Relaxed structures from a DFT study of the gas-phase protolysis NbF5 + (CH3)3CNH2 → Nb((CH3)3CNH)F4 + HF

They can include metastable forms and fragments. Learned potentials proposed many of the starting structures.

A free molecule (4 C, 4 F, 10 H, 1 N and 1 Nb atoms, singlet), relaxed in ωB97X-D3(BJ):
20
pbc="F F F"
Nb -0.638 1.844 1.539
C -0.915 -1.448 -0.008
H -1.023 -1.438 1.086
H -1.885 -1.188 -0.459
H -0.652 -2.472 -0.316
C 0.17 -0.465 -0.465
C 1.52 -0.8 0.179
H 1.843 -1.81 -0.119
H 1.452 -0.773 1.276
H 2.289 -0.081 -0.144
C 0.294 -0.5 -1.992
H 1.062 0.209 -2.342
H 0.585 -1.507 -2.327
H -0.666 -0.247 -2.471
N -0.227 0.921 -0.093
H -0.296 1.535 -0.897
F -2.419 1.801 2.088
F 0.775 2.72 2.382
F -0.978 3.387 0.52
F -0.291 0.311 2.564

The reactants' complex (4 C, 5 F, 11 H, 1 N and 1 Nb atoms, singlet), relaxed in ωB97X-D3(BJ):
22
pbc="F F F"
Nb -0.876 1.775 1.641
F -0.455 0.184 2.542
F 0.949 2.212 1.652
F -1.169 3.149 0.386
F -1.439 2.742 3.11
F -2.504 0.997 1.128
C -0.777 -1.592 -0.109
H -0.436 -2.621 -0.296
H -1.714 -1.439 -0.669
H -0.993 -1.487 0.962
C 0.299 -0.604 -0.562
C 0.592 -0.788 -2.057
H 1.349 -0.065 -2.404
H -0.32 -0.653 -2.66
H 0.979 -1.8 -2.25
C 1.584 -0.756 0.252
H 1.394 -0.64 1.327
H 2.015 -1.754 0.08
H 2.333 -0.006 -0.051
N -0.225 0.788 -0.358
H 0.464 1.447 -0.717
H -1.049 0.911 -0.946
